Relaxed point defects in K2PbO2 (P-1)

Each is one defect in a periodic cell, named by the atoms that it adds and removes. Nearby atoms may have rearranged, and its site needn't be the most stable one. Unless it was free, the lattice is the bulk crystal's, which may come from another functional.

One O vacancy (K24O23Pb12), relaxed in r2SCAN:
59
Lattice="0.2894 -5.7534 -9.3194 0.2133 7.4398 -9.3254 11.1509 14.0422 -9.3416" pbc="T T T"
O 8.733 12.382 -24.589
K 10.67 13.568 -23.281
Pb 8.616 10.695 -23.098
O 10.274 11.311 -21.888
K 4.974 5.554 -19.933
Pb 6.791 8.806 -19.885
K 8.66 12.177 -19.881
Pb 10.426 15.393 -19.887
O 1.643 3.139 -18.775
O 5.259 9.741 -18.767
O 8.889 16.332 -18.79
O 8.482 9.645 -18.738
O 7.068 6.975 -18.582
O 10.682 13.549 -18.575
Pb 8.771 7.795 -17.415
K 10.581 11.01 -17.343
K 3.191 4.527 -17.08
K 6.814 11.118 -17.073
K 10.426 17.724 -17.08
K 1.396 1.053 -17.026
K 5.052 7.637 -16.996
K 8.646 14.266 -17.017
O 5.235 5.27 -15.373
O 8.873 11.934 -15.393
O 1.176 4.8 -15.184
O 4.789 11.395 -15.194
Pb 10.501 12.606 -14.209
K 4.801 3.006 -14.109
Pb 6.854 5.948 -14.144
K 8.489 9.658 -14.043
K 3.135 6.059 -13.931
K 6.756 12.651 -13.94
Pb 1.137 3.109 -13.74
Pb 4.748 9.701 -13.746
O 10.467 10.896 -12.771
O 2.787 3.777 -12.569
O 6.379 10.39 -12.572
K 6.617 8.086 -10.956
K 10.22 14.695 -10.972
K 1.206 -1.985 -10.879
K 2.991 1.454 -10.916
K 8.441 11.201 -10.899
K 4.721 4.603 -10.824
K 1.043 4.702 -10.598
Pb 2.88 7.947 -10.562
O 0.96 2.17 -9.365
O 4.576 8.767 -9.392
O 2.754 -0.607 -9.163
O 6.367 5.975 -9.233
O 3.146 6.109 -9.242
O 9.995 12.598 -9.228
Pb 1.219 0.331 -8.056
Pb 4.858 6.93 -8.098
K 3.024 3.558 -7.998
K 6.674 10.206 -8.03
O 1.338 4.513 -6.061
Pb 2.976 5.161 -4.88
K 0.904 2.253 -4.7
O 2.921 3.469 -3.439
